Relaxed structures from a DFT study of gaseous MoCl2Br3; name: tribromodichloromolybdenum

They can include metastable forms and fragments. An ion may have rearranged or come apart. Learned potentials proposed many of the starting structures.

The neutral form of MoCl2Br3 (3 Br, 2 Cl and 1 Mo atoms, doublet), relaxed in ωB97X-D3(BJ):
6
pbc="F F F"
Mo 0.033 0.052 -0.09
Cl -0.409 2.042 0.901
Cl 0.76 0.657 -2.041
Br 0.161 -2.352 -0.227
Br 1.797 -0.134 1.52
Br -2.341 -0.265 -0.064

The cation of MoCl2Br3 (3 Br, 2 Cl and 1 Mo atoms, charge +1, singlet), relaxed in ωB97X-D3(BJ):
6
pbc="F F F"
Mo -0.035 -0.018 0.022
Cl -1.375 -1.136 -1.341
Cl -1.715 1.407 0.242
Br 1.73 -0.891 -1.277
Br 0.023 -1.199 1.961
Br 1.372 1.837 0.394

The anion of MoCl2Br3 (3 Br, 2 Cl and 1 Mo atoms, charge -1, triplet), relaxed in ωB97X-D3(BJ):
6
pbc="F F F"
Mo 0.003 0.027 -0.004
Cl -0.686 1.506 1.556
Cl 0.794 0.749 -1.992
Br -0.117 -2.333 0.448
Br 2.334 0.099 0.958
Br -2.328 -0.048 -0.966
